Relaxed structures from a DFT study of the reaction O-MoO2Cl* + H2O → O-MoO2(OH)* + HCl (co-reactant's ligand exchange; following O-H* + MoO2Cl2 → O-MoO2Cl* + HCl; the grafted Mo is bonded to one O and one OH of the surface) on amorphous InGaZnO4 with 6.9 OH per nm²

They can include metastable forms and reference structures, such as a clean host or a free molecule. Learned potentials proposed many of the starting structures, and made any amorphous part.

A slab (ClGa12H15In12MoO58Zn12), relaxed in r2SCAN+rVV10 with the first 49 atoms held:
111
Lattice="10.829 0 0 0.3179 10.7511 0 0 0 27.5" pbc="T T F"
H 6.159 1.301 6.038
H 9.985 6.903 6
O 6.706 1.677 6.732
H 1.832 8.44 6.737
O 10.09 6.826 6.95
O 8.868 9.608 7.05
H 6.772 5.285 7.134
O 2.513 8.651 7.381
H 3.297 10.146 7.561
Zn 3.717 7.121 7.902
Zn 6.086 3.032 8.03
O 6.423 4.947 7.963
O 2.601 5.678 8.016
In 7.698 0.346 8.124
Zn 0.766 6.134 8.088
Ga 9.493 8.29 8.071
O 3.888 10.652 8.162
O 5.386 7.717 8.442
O 4.489 2.702 9.114
O 0.259 7.92 9.051
O 1.716 3.176 9.243
Zn 1.709 9.127 9.236
Ga 4.83 9.322 9.173
O 7.258 2.042 9.269
In 2.622 1.39 9.402
H 9.552 5.044 9.396
O 10.501 5.272 9.447
O 8.415 7.617 9.45
O 6.345 10.305 9.376
In 3.377 4.463 9.578
In 6.727 6.307 9.645
O 9.246 10.39 9.787
O 0.994 0.127 9.881
O 3.435 8.628 10.243
In 5.629 1.426 10.6
O 8.09 4.944 10.619
O 4.987 5.459 10.582
Ga 10.218 0.599 10.681
O 9.913 2.411 10.734
Zn 8.079 2.971 10.749
In 10.23 7.105 10.838
In 7.68 9.351 10.783
In 0.573 3.853 10.89
O 3.678 0.929 11.12
O 2.184 5.177 11.183
Zn 4.381 7.154 11.381
O 6.286 7.765 11.385
O 6.467 2.804 11.964
Zn 2.419 8.978 11.968
O 6.645 0.127 11.947
O 0.568 8.489 11.921
O 10.402 5.529 12.212
O 1.528 2.377 12.252
Zn 5.681 4.59 12.279
Ga 8.668 4.989 12.43
O 8.778 8.32 12.379
O 10.023 0.339 12.545
Ga 2.906 1.229 12.83
O 3.266 7.333 12.884
Ga 10.238 9.321 13.094
O 8.912 3.32 13.212
O 7.155 5.714 13.19
Ga 7.131 7.57 13.156
In 2.282 5.434 13.266
O 2.96 10.18 13.299
In 6.461 1.304 13.573
In 10.737 2.179 13.575
O 4.206 4.583 13.574
O 4.38 1.689 13.905
O 5.913 8.753 13.964
Zn 4.064 8.532 14.179
O 0.948 4.072 14.581
O 1.497 1.323 14.762
Ga 4.689 3.305 14.763
O 1.28 6.618 14.762
O 10.685 9.622 14.885
Zn 1.771 10.205 14.886
O 6.541 3.016 14.992
Ga 8.34 3.395 14.995
O 8.066 7.816 14.998
O 7.277 0.129 15.069
H 1.817 7.297 15.219
Ga 6.948 9.237 15.417
O 9.594 2.111 15.488
O 9.091 4.97 15.557
Zn 9.083 0.323 15.742
Ga 0.175 5.42 15.719
O 4.809 6.634 15.741
O 2.789 8.731 15.669
In 1.584 2.727 16.229
Ga 8.498 6.574 16.243
O 3.665 3.284 16.31
H 3.229 8.85 16.519
Zn 10.623 8.663 16.627
O 10.227 6.842 16.823
O 5.901 8.846 16.899
H 3.926 3.946 16.984
O 0.953 4.507 17.214
O 9.061 9.776 17.176
Mo 5.317 6.65 17.361
O 7.115 6.403 17.46
H 6.009 9.433 17.652
O 1.314 1.324 17.757
H 1.291 10.627 17.828
O 1.049 9.617 17.888
H 0.471 4.587 18.041
O 4.709 5.176 17.984
H 9.132 10.088 18.082
H 1.831 9.145 18.202
H 1.454 1.665 18.643
Cl 3.954 7.953 18.82

A slab (ClGa12H15In12MoO58Zn12), relaxed in r2SCAN+rVV10 with the first 49 atoms held:
111
Lattice="10.829 0 0 0.3179 10.7511 0 0 0 27.5" pbc="T T F"
H 6.159 1.301 6.038
H 9.985 6.903 6
O 6.706 1.677 6.732
H 1.832 8.44 6.737
O 10.09 6.826 6.95
O 8.868 9.608 7.05
H 6.772 5.285 7.134
O 2.513 8.651 7.381
H 3.297 10.146 7.561
Zn 3.717 7.121 7.902
Zn 6.086 3.032 8.03
O 6.423 4.947 7.963
O 2.601 5.678 8.016
In 7.698 0.346 8.124
Zn 0.766 6.134 8.088
Ga 9.493 8.29 8.071
O 3.888 10.652 8.162
O 5.386 7.717 8.442
O 4.489 2.702 9.114
O 0.259 7.92 9.051
O 1.716 3.176 9.243
Zn 1.709 9.127 9.236
Ga 4.83 9.322 9.173
O 7.258 2.042 9.269
In 2.622 1.39 9.402
H 9.552 5.044 9.396
O 10.501 5.272 9.447
O 8.415 7.617 9.45
O 6.345 10.305 9.376
In 3.377 4.463 9.578
In 6.727 6.307 9.645
O 9.246 10.39 9.787
O 0.994 0.127 9.881
O 3.435 8.628 10.243
In 5.629 1.426 10.6
O 8.09 4.944 10.619
O 4.987 5.459 10.582
Ga 10.218 0.599 10.681
O 9.913 2.411 10.734
Zn 8.079 2.971 10.749
In 10.23 7.105 10.838
In 7.68 9.351 10.783
In 0.573 3.853 10.89
O 3.678 0.929 11.12
O 2.184 5.177 11.183
Zn 4.381 7.154 11.381
O 6.286 7.765 11.385
O 6.467 2.804 11.964
Zn 2.419 8.978 11.968
O 6.643 0.117 11.944
O 0.586 8.459 11.924
O 1.529 2.36 12.115
O 10.393 5.54 12.226
Zn 5.677 4.58 12.283
Ga 8.662 4.99 12.43
O 8.796 8.328 12.383
O 10.007 0.318 12.532
Ga 2.884 1.207 12.846
O 3.293 7.322 12.917
Ga 7.147 7.575 13.144
Ga 10.287 9.311 13.104
O 8.894 3.292 13.164
O 7.154 5.719 13.199
In 2.312 5.436 13.271
O 2.973 10.13 13.329
In 10.732 2.174 13.433
In 6.505 1.261 13.582
O 4.226 4.556 13.61
O 4.425 1.63 13.887
O 5.947 8.732 14.001
Zn 4.062 8.592 14.172
O 1.626 1.413 14.47
O 0.955 4.105 14.509
Ga 4.698 3.234 14.757
O 1.41 6.619 14.927
O 10.817 9.608 14.874
O 6.564 2.954 15.011
Ga 8.363 3.32 14.957
O 8.148 7.807 15.003
O 7.423 0.088 15.059
Zn 1.863 10.358 15.077
O 9.699 2.099 15.416
Ga 7.016 9.225 15.418
O 9.094 4.905 15.476
H 2.095 7.013 15.485
Ga 0.176 5.356 15.713
Zn 9.238 0.309 15.786
O 4.66 6.737 15.839
O 3.164 9.1 15.919
In 1.533 2.641 16.094
Ga 8.469 6.476 16.185
O 3.622 3.178 16.283
H 3.894 9.483 16.428
Zn 10.618 8.51 16.477
O 10.183 6.711 16.822
O 6.024 8.86 16.946
O 1.107 0.794 16.995
H 3.866 3.841 16.963
H 2.22 8.726 17.124
O 0.889 4.332 17.198
O 9.31 9.79 17.251
O 7.091 6.268 17.384
Mo 5.305 6.577 17.405
O 1.413 8.601 17.718
H 6.366 9.305 17.728
H 1.426 0.542 17.866
O 4.67 5.078 17.928
H 0.301 4.282 17.957
H 9.575 10.106 18.118
H 1.544 7.778 18.202
Cl 4.32 7.835 19.103

A slab (ClGa12H15In12MoO58Zn12), relaxed in r2SCAN+rVV10 with the first 49 atoms held:
111
Lattice="10.829 0 0 0.3179 10.7511 0 0 0 27.5" pbc="T T F"
H 6.159 1.301 6.038
H 9.985 6.903 6
O 6.706 1.677 6.732
H 1.832 8.44 6.737
O 10.09 6.826 6.95
O 8.868 9.608 7.05
H 6.772 5.285 7.134
O 2.513 8.651 7.381
H 3.297 10.146 7.561
Zn 3.717 7.121 7.902
Zn 6.086 3.032 8.03
O 6.423 4.947 7.963
O 2.601 5.678 8.016
In 7.698 0.346 8.124
Zn 0.766 6.134 8.088
Ga 9.493 8.29 8.071
O 3.888 10.652 8.162
O 5.386 7.717 8.442
O 4.489 2.702 9.114
O 0.259 7.92 9.051
O 1.716 3.176 9.243
Zn 1.709 9.127 9.236
Ga 4.83 9.322 9.173
O 7.258 2.042 9.269
In 2.622 1.39 9.402
H 9.552 5.044 9.396
O 10.501 5.272 9.447
O 8.415 7.617 9.45
O 6.345 10.305 9.376
In 3.377 4.463 9.578
In 6.727 6.307 9.645
O 9.246 10.39 9.787
O 0.994 0.127 9.881
O 3.435 8.628 10.243
In 5.629 1.426 10.6
O 8.09 4.944 10.619
O 4.987 5.459 10.582
Ga 10.218 0.599 10.681
O 9.913 2.411 10.734
Zn 8.079 2.971 10.749
In 10.23 7.105 10.838
In 7.68 9.351 10.783
In 0.573 3.853 10.89
O 3.678 0.929 11.12
O 2.184 5.177 11.183
Zn 4.381 7.154 11.381
O 6.286 7.765 11.385
O 6.467 2.804 11.964
Zn 2.419 8.978 11.968
O 0.562 8.53 11.78
O 6.601 0.091 11.999
O 10.419 5.547 12.215
O 1.505 2.433 12.295
Zn 5.657 4.566 12.296
Ga 8.688 5.006 12.42
O 8.761 8.311 12.442
O 9.978 0.34 12.56
Ga 2.873 1.242 12.802
O 3.257 7.302 12.903
Ga 10.302 9.314 13.045
Ga 7.1 7.555 13.065
O 8.9 3.342 13.185
O 7.181 5.727 13.213
O 2.875 10.246 13.22
In 2.219 5.376 13.275
In 6.427 1.295 13.618
In 10.704 2.18 13.625
O 4.191 4.612 13.595
O 4.345 1.708 13.891
O 5.963 8.479 14.15
Zn 4.096 7.911 14.499
O 0.936 4.061 14.628
H 1.01 7.504 14.625
O 11.077 9.086 14.673
O 1.368 1.282 14.821
Ga 4.626 3.309 14.783
O 1.342 6.597 14.821
Ga 8.275 3.521 14.947
Zn 1.88 10.156 14.879
O 6.498 3.044 14.962
O 7.14 0.14 15.256
O 9.469 2.223 15.495
O 9.067 5.085 15.472
O 8.358 8.145 15.616
Ga 6.865 9.194 15.575
Ga 0.184 5.435 15.765
O 4.68 6.554 15.904
O 3.155 9.029 15.868
Zn 8.792 0.602 16.085
In 1.508 2.657 16.312
O 3.611 3.205 16.325
H 3.861 9.557 16.27
Zn 10.256 8.629 16.359
Ga 8.502 6.526 16.467
H 3.875 3.835 17.029
O 10.271 6.801 16.951
O 5.745 8.845 17.014
H 3.051 8.058 17.078
O 0.928 4.474 17.227
O 10.065 10.294 17.302
O 7.002 6.17 17.426
H 10.562 0.067 17.521
Mo 5.214 6.486 17.569
O 1.062 1.218 17.724
O 3.236 7.427 17.853
H 6.012 9.228 17.858
H 0.608 4.688 18.107
O 4.628 4.984 18.107
H 1.166 1.482 18.642
H 3.208 7.932 18.674
Cl 5.45 7.585 19.702

A slab (ClGa12H15In12MoO58Zn12), relaxed in r2SCAN+rVV10 with the first 49 atoms held:
111
Lattice="10.829 0 0 0.3179 10.7511 0 0 0 27.5" pbc="T T F"
H 6.159 1.301 6.038
H 9.985 6.903 6
O 6.706 1.677 6.732
H 1.832 8.44 6.737
O 10.09 6.826 6.95
O 8.868 9.608 7.05
H 6.772 5.285 7.134
O 2.513 8.651 7.381
H 3.297 10.146 7.561
Zn 3.717 7.121 7.902
Zn 6.086 3.032 8.03
O 6.423 4.947 7.963
O 2.601 5.678 8.016
In 7.698 0.346 8.124
Zn 0.766 6.134 8.088
Ga 9.493 8.29 8.071
O 3.888 10.652 8.162
O 5.386 7.717 8.442
O 4.489 2.702 9.114
O 0.259 7.92 9.051
O 1.716 3.176 9.243
Zn 1.709 9.127 9.236
Ga 4.83 9.322 9.173
O 7.258 2.042 9.269
In 2.622 1.39 9.402
H 9.552 5.044 9.396
O 10.501 5.272 9.447
O 8.415 7.617 9.45
O 6.345 10.305 9.376
In 3.377 4.463 9.578
In 6.727 6.307 9.645
O 9.246 10.39 9.787
O 0.994 0.127 9.881
O 3.435 8.628 10.243
In 5.629 1.426 10.6
O 8.09 4.944 10.619
O 4.987 5.459 10.582
Ga 10.218 0.599 10.681
O 9.913 2.411 10.734
Zn 8.079 2.971 10.749
In 10.23 7.105 10.838
In 7.68 9.351 10.783
In 0.573 3.853 10.89
O 3.678 0.929 11.12
O 2.184 5.177 11.183
Zn 4.381 7.154 11.381
O 6.286 7.765 11.385
O 6.467 2.804 11.964
Zn 2.419 8.978 11.968
O 6.643 0.117 11.944
O 0.585 8.461 11.923
O 1.528 2.36 12.115
O 10.392 5.54 12.225
Zn 5.678 4.581 12.283
Ga 8.662 4.991 12.43
O 8.795 8.329 12.385
O 10.006 0.318 12.533
Ga 2.884 1.207 12.846
O 3.293 7.322 12.915
Ga 7.148 7.575 13.144
Ga 10.287 9.311 13.105
O 8.895 3.293 13.165
O 7.155 5.72 13.2
In 2.312 5.435 13.271
O 2.973 10.13 13.33
In 10.732 2.173 13.433
In 6.504 1.261 13.581
O 4.226 4.556 13.608
O 4.425 1.631 13.886
O 5.948 8.733 14.001
Zn 4.063 8.594 14.166
O 1.626 1.412 14.47
O 0.954 4.104 14.511
Ga 4.699 3.235 14.757
O 1.397 6.617 14.91
O 10.816 9.609 14.877
O 6.564 2.954 15.011
Ga 8.363 3.321 14.957
O 8.145 7.807 15.009
O 7.418 0.088 15.06
Zn 1.866 10.359 15.085
O 9.698 2.1 15.416
Ga 7.012 9.225 15.421
O 9.093 4.907 15.48
H 2.058 7.07 15.451
Ga 0.175 5.358 15.713
Zn 9.233 0.311 15.783
O 4.678 6.723 15.836
O 3.151 9.074 15.914
In 1.534 2.643 16.093
Ga 8.47 6.476 16.191
O 3.623 3.177 16.283
H 3.884 9.439 16.431
Zn 10.603 8.516 16.479
O 10.186 6.712 16.825
O 6.014 8.86 16.944
O 1.118 0.79 16.991
H 3.869 3.838 16.964
H 2.201 8.716 17.138
O 0.889 4.332 17.197
O 9.302 9.798 17.252
O 7.098 6.273 17.398
Mo 5.309 6.57 17.407
O 1.395 8.604 17.731
H 6.345 9.313 17.727
H 1.427 0.539 17.866
O 4.68 5.068 17.93
H 0.306 4.285 17.96
H 9.568 10.115 18.119
H 1.512 7.775 18.208
Cl 4.306 7.827 19.096

A slab (Ga12H14In12MoO58Zn12), relaxed in r2SCAN+rVV10 with the first 49 atoms held:
109
Lattice="10.829 0 0 0.3179 10.7511 0 0 0 27.5" pbc="T T F"
H 6.159 1.301 6.038
H 9.985 6.903 6
O 6.706 1.677 6.732
H 1.832 8.44 6.737
O 10.09 6.826 6.95
O 8.868 9.608 7.05
H 6.772 5.285 7.134
O 2.513 8.651 7.381
H 3.297 10.146 7.561
Zn 3.717 7.121 7.902
Zn 6.086 3.032 8.03
O 6.423 4.947 7.963
O 2.601 5.678 8.016
In 7.698 0.346 8.124
Zn 0.766 6.134 8.088
Ga 9.493 8.29 8.071
O 3.888 10.652 8.162
O 5.386 7.717 8.442
O 4.489 2.702 9.114
O 0.259 7.92 9.051
O 1.716 3.176 9.243
Zn 1.709 9.127 9.236
Ga 4.83 9.322 9.173
O 7.258 2.042 9.269
In 2.622 1.39 9.402
H 9.552 5.044 9.396
O 10.501 5.272 9.447
O 8.415 7.617 9.45
O 6.345 10.305 9.376
In 3.377 4.463 9.578
In 6.727 6.307 9.645
O 9.246 10.39 9.787
O 0.994 0.127 9.881
O 3.435 8.628 10.243
In 5.629 1.426 10.6
O 8.09 4.944 10.619
O 4.987 5.459 10.582
Ga 10.218 0.599 10.681
O 9.913 2.411 10.734
Zn 8.079 2.971 10.749
In 10.23 7.105 10.838
In 7.68 9.351 10.783
In 0.573 3.853 10.89
O 3.678 0.929 11.12
O 2.184 5.177 11.183
Zn 4.381 7.154 11.381
O 6.286 7.765 11.385
O 6.467 2.804 11.964
Zn 2.419 8.978 11.968
O 6.655 0.12 11.947
O 0.572 8.501 11.874
O 1.539 2.363 12.132
O 10.4 5.535 12.214
Zn 5.672 4.569 12.317
Ga 8.669 4.99 12.435
O 8.783 8.309 12.411
O 9.964 0.344 12.514
Ga 2.876 1.162 12.858
O 3.292 7.297 12.905
Ga 7.124 7.569 13.08
Ga 10.276 9.335 13.067
O 8.895 3.316 13.203
O 7.173 5.736 13.223
In 2.25 5.442 13.275
O 3.044 10.085 13.347
In 10.732 2.175 13.44
In 6.529 1.257 13.595
O 4.441 1.669 13.813
O 4.29 4.673 13.794
O 6.02 8.694 14.006
Zn 4.097 8.486 14.264
O 1.587 1.331 14.473
O 0.945 4.077 14.525
Ga 4.696 3.182 14.812
O 1.272 6.61 14.81
O 10.781 9.633 14.803
H 4.638 5.86 14.853
O 6.579 2.944 15.007
Ga 8.38 3.354 15.006
O 7.405 0.09 15.115
Zn 1.858 10.282 15.108
H 1.801 7.305 15.266
O 9.727 2.125 15.437
O 8.343 7.926 15.358
O 4.765 6.641 15.488
Ga 7.012 9.208 15.469
O 9.076 4.938 15.58
Zn 9.212 0.34 15.795
Ga 0.187 5.366 15.75
O 2.774 8.702 15.758
In 1.467 2.573 16.103
O 3.581 2.974 16.277
Zn 10.29 8.469 16.252
Ga 8.493 6.452 16.455
H 3.184 8.689 16.631
O 5.825 8.814 16.807
O 10.28 6.715 16.931
H 3.866 3.619 16.966
O 1.214 0.734 17.102
O 0.92 4.301 17.173
Mo 5.279 6.445 17.302
O 9.787 10.003 17.37
O 4.814 4.811 17.554
O 7.097 6.374 17.606
H 5.947 9.241 17.659
H 1.847 0.578 17.81
H 10.568 10.393 17.789
H 0.516 4.388 18.04
O 4.368 7.33 18.431

A slab (Ga12H14In12MoO58Zn12), relaxed in r2SCAN+rVV10 with the first 49 atoms held:
109
Lattice="10.829 0 0 0.3179 10.7511 0 0 0 27.5" pbc="T T F"
H 6.159 1.301 6.038
H 9.985 6.903 6
O 6.706 1.677 6.732
H 1.832 8.44 6.737
O 10.09 6.826 6.95
O 8.868 9.608 7.05
H 6.772 5.285 7.134
O 2.513 8.651 7.381
H 3.297 10.146 7.561
Zn 3.717 7.121 7.902
Zn 6.086 3.032 8.03
O 6.423 4.947 7.963
O 2.601 5.678 8.016
In 7.698 0.346 8.124
Zn 0.766 6.134 8.088
Ga 9.493 8.29 8.071
O 3.888 10.652 8.162
O 5.386 7.717 8.442
O 4.489 2.702 9.114
O 0.259 7.92 9.051
O 1.716 3.176 9.243
Zn 1.709 9.127 9.236
Ga 4.83 9.322 9.173
O 7.258 2.042 9.269
In 2.622 1.39 9.402
H 9.552 5.044 9.396
O 10.501 5.272 9.447
O 8.415 7.617 9.45
O 6.345 10.305 9.376
In 3.377 4.463 9.578
In 6.727 6.307 9.645
O 9.246 10.39 9.787
O 0.994 0.127 9.881
O 3.435 8.628 10.243
In 5.629 1.426 10.6
O 8.09 4.944 10.619
O 4.987 5.459 10.582
Ga 10.218 0.599 10.681
O 9.913 2.411 10.734
Zn 8.079 2.971 10.749
In 10.23 7.105 10.838
In 7.68 9.351 10.783
In 0.573 3.853 10.89
O 3.678 0.929 11.12
O 2.184 5.177 11.183
Zn 4.381 7.154 11.381
O 6.286 7.765 11.385
O 6.467 2.804 11.964
Zn 2.419 8.978 11.968
O 0.566 8.51 11.869
O 6.621 0.098 11.97
O 1.534 2.35 12.149
O 10.4 5.542 12.213
Zn 5.67 4.568 12.28
Ga 8.673 4.994 12.431
O 8.766 8.317 12.43
O 9.964 0.347 12.519
Ga 2.892 1.182 12.867
O 3.291 7.313 12.902
Ga 7.109 7.557 13.077
Ga 10.271 9.337 13.066
O 8.907 3.321 13.187
O 7.178 5.731 13.224
In 2.296 5.427 13.278
O 3.041 10.097 13.34
In 10.741 2.176 13.471
In 6.508 1.257 13.609
O 4.212 4.534 13.576
O 4.427 1.635 13.905
O 6.011 8.629 14.084
Zn 4.088 8.5 14.228
O 1.598 1.331 14.517
O 0.964 4.062 14.543
Ga 4.708 3.253 14.76
O 1.281 6.595 14.805
O 10.782 9.62 14.804
O 6.576 2.967 14.994
Ga 8.375 3.362 14.981
Zn 1.858 10.266 15.07
O 7.363 0.09 15.163
H 1.801 7.302 15.245
O 9.686 2.111 15.419
O 8.368 7.94 15.416
Ga 7.025 9.191 15.511
O 9.097 4.935 15.56
Ga 0.198 5.357 15.749
O 4.833 6.559 15.668
O 2.804 8.709 15.742
Zn 9.194 0.331 15.798
In 1.576 2.615 16.116
O 3.657 3.198 16.294
Zn 10.295 8.47 16.282
Ga 8.496 6.427 16.45
H 3.144 8.645 16.646
O 10.279 6.704 16.947
H 3.851 3.901 16.953
O 6.049 8.727 17.013
O 1.297 0.837 17.197
O 0.94 4.319 17.195
Mo 5.247 6.587 17.321
O 9.927 10.052 17.382
O 7.039 6.209 17.517
H 5.632 9.394 17.563
H 10.747 10.477 17.684
H 1.897 0.718 17.94
H 0.451 4.339 18.021
O 4.5 5.184 17.97
O 4.106 7.83 18.309
H 3.463 7.363 18.854

A slab (Ga12H14In12MoO58Zn12), relaxed in r2SCAN+rVV10 with the first 49 atoms held:
109
Lattice="10.829 0 0 0.3179 10.7511 0 0 0 27.5" pbc="T T F"
H 6.159 1.301 6.038
H 9.985 6.903 6
O 6.706 1.677 6.732
H 1.832 8.44 6.737
O 10.09 6.826 6.95
O 8.868 9.608 7.05
H 6.772 5.285 7.134
O 2.513 8.651 7.381
H 3.297 10.146 7.561
Zn 3.717 7.121 7.902
Zn 6.086 3.032 8.03
O 6.423 4.947 7.963
O 2.601 5.678 8.016
In 7.698 0.346 8.124
Zn 0.766 6.134 8.088
Ga 9.493 8.29 8.071
O 3.888 10.652 8.162
O 5.386 7.717 8.442
O 4.489 2.702 9.114
O 0.259 7.92 9.051
O 1.716 3.176 9.243
Zn 1.709 9.127 9.236
Ga 4.83 9.322 9.173
O 7.258 2.042 9.269
In 2.622 1.39 9.402
H 9.552 5.044 9.396
O 10.501 5.272 9.447
O 8.415 7.617 9.45
O 6.345 10.305 9.376
In 3.377 4.463 9.578
In 6.727 6.307 9.645
O 9.246 10.39 9.787
O 0.994 0.127 9.881
O 3.435 8.628 10.243
In 5.629 1.426 10.6
O 8.09 4.944 10.619
O 4.987 5.459 10.582
Ga 10.218 0.599 10.681
O 9.913 2.411 10.734
Zn 8.079 2.971 10.749
In 10.23 7.105 10.838
In 7.68 9.351 10.783
In 0.573 3.853 10.89
O 3.678 0.929 11.12
O 2.184 5.177 11.183
Zn 4.381 7.154 11.381
O 6.286 7.765 11.385
O 6.467 2.804 11.964
Zn 2.419 8.978 11.968
O 0.567 8.506 11.88
O 6.616 0.098 11.952
O 1.539 2.352 12.129
O 10.392 5.537 12.215
Zn 5.666 4.573 12.287
Ga 8.666 4.987 12.434
O 8.772 8.325 12.417
O 9.97 0.352 12.519
Ga 2.891 1.173 12.863
O 3.292 7.308 12.906
Ga 7.121 7.561 13.103
Ga 10.267 9.348 13.061
O 8.904 3.306 13.19
O 7.168 5.726 13.218
In 2.299 5.426 13.275
In 10.747 2.181 13.45
O 3.034 10.09 13.351
In 6.515 1.256 13.587
O 4.224 4.552 13.612
O 4.434 1.629 13.888
O 5.996 8.658 14.085
Zn 4.08 8.513 14.223
O 1.609 1.342 14.48
O 0.962 4.061 14.529
Ga 4.706 3.231 14.761
O 1.255 6.599 14.792
O 10.784 9.642 14.813
O 7.467 0.061 15.026
O 6.576 2.944 15.012
Ga 8.376 3.323 14.984
Zn 1.871 10.298 15.13
H 1.789 7.296 15.236
O 8.32 7.831 15.243
O 9.723 2.111 15.438
Ga 7.077 9.204 15.463
O 9.093 4.895 15.556
Ga 0.189 5.341 15.735
O 2.781 8.685 15.74
Zn 9.244 0.336 15.8
O 4.898 6.719 15.778
In 1.56 2.604 16.093
Zn 10.257 8.397 16.138
O 3.643 3.156 16.288
Ga 8.469 6.398 16.392
H 3.102 8.588 16.644
O 10.246 6.693 16.914
O 1.242 0.748 17.048
H 3.847 3.851 16.952
O 6.319 8.958 17.129
O 0.936 4.305 17.177
O 9.45 9.83 17.287
Mo 5.302 6.547 17.427
O 7.102 6.206 17.58
H 7.018 9.177 17.76
H 1.718 0.567 17.864
O 4.53 5.11 17.941
H 0.498 4.366 18.029
H 9.996 10.095 18.033
H 4.82 8.698 18.258
O 4.38 7.851 18.459

A slab (Ga12H14In12MoO58Zn12), relaxed in r2SCAN+rVV10 with the first 49 atoms held:
109
Lattice="10.829 0 0 0.3179 10.7511 0 0 0 27.5" pbc="T T F"
H 6.159 1.301 6.038
H 9.985 6.903 6
O 6.706 1.677 6.732
H 1.832 8.44 6.737
O 10.09 6.826 6.95
O 8.868 9.608 7.05
H 6.772 5.285 7.134
O 2.513 8.651 7.381
H 3.297 10.146 7.561
Zn 3.717 7.121 7.902
Zn 6.086 3.032 8.03
O 6.423 4.947 7.963
O 2.601 5.678 8.016
In 7.698 0.346 8.124
Zn 0.766 6.134 8.088
Ga 9.493 8.29 8.071
O 3.888 10.652 8.162
O 5.386 7.717 8.442
O 4.489 2.702 9.114
O 0.259 7.92 9.051
O 1.716 3.176 9.243
Zn 1.709 9.127 9.236
Ga 4.83 9.322 9.173
O 7.258 2.042 9.269
In 2.622 1.39 9.402
H 9.552 5.044 9.396
O 10.501 5.272 9.447
O 8.415 7.617 9.45
O 6.345 10.305 9.376
In 3.377 4.463 9.578
In 6.727 6.307 9.645
O 9.246 10.39 9.787
O 0.994 0.127 9.881
O 3.435 8.628 10.243
In 5.629 1.426 10.6
O 8.09 4.944 10.619
O 4.987 5.459 10.582
Ga 10.218 0.599 10.681
O 9.913 2.411 10.734
Zn 8.079 2.971 10.749
In 10.23 7.105 10.838
In 7.68 9.351 10.783
In 0.573 3.853 10.89
O 3.678 0.929 11.12
O 2.184 5.177 11.183
Zn 4.381 7.154 11.381
O 6.286 7.765 11.385
O 6.467 2.804 11.964
Zn 2.419 8.978 11.968
O 0.558 8.514 11.875
O 6.565 0.066 11.984
O 1.548 2.36 12.133
O 10.396 5.54 12.208
Zn 5.643 4.547 12.278
Ga 8.676 4.977 12.432
O 9.962 0.336 12.52
O 8.747 8.31 12.483
Ga 2.931 1.218 12.891
O 3.308 7.318 12.904
Ga 7.085 7.517 13.06
Ga 10.271 9.332 13.092
O 8.926 3.313 13.206
O 7.176 5.7 13.216
In 2.305 5.411 13.266
O 3.091 10.105 13.327
In 10.755 2.168 13.444
O 4.184 4.496 13.546
In 6.502 1.282 13.603
O 4.45 1.719 13.925
Zn 4.111 8.593 14.155
O 6.026 8.405 14.266
O 1.593 1.285 14.467
O 0.989 4.037 14.536
O 1.296 6.576 14.773
O 10.802 9.563 14.834
Ga 4.776 3.362 14.861
O 7.499 0.019 14.99
O 6.646 2.91 15.029
Ga 8.43 3.357 15.011
Zn 1.883 10.242 15.132
H 1.816 7.297 15.195
O 9.765 2.117 15.443
O 9.14 4.95 15.578
Ga 7.043 9.236 15.556
Ga 0.257 5.337 15.75
O 2.85 8.626 15.692
Zn 9.259 0.317 15.754
O 5.292 5.214 15.914
O 8.325 7.979 15.867
In 1.553 2.546 16.081
O 3.649 2.992 16.334
Zn 10.3 8.481 16.394
Ga 8.611 6.354 16.645
H 3.223 8.498 16.573
O 5.834 9.502 16.941
O 10.409 6.675 16.995
O 1.354 0.681 17.086
H 3.839 3.534 17.117
O 0.992 4.257 17.174
H 5.253 8.364 17.432
O 9.967 10.115 17.407
Mo 5.506 5.796 17.531
H 6.129 10.127 17.61
H 2.035 0.526 17.748
O 4.756 7.455 17.727
H 10.8 10.535 17.68
O 7.304 5.872 17.845
H 0.606 4.35 18.049
O 4.717 4.676 18.544
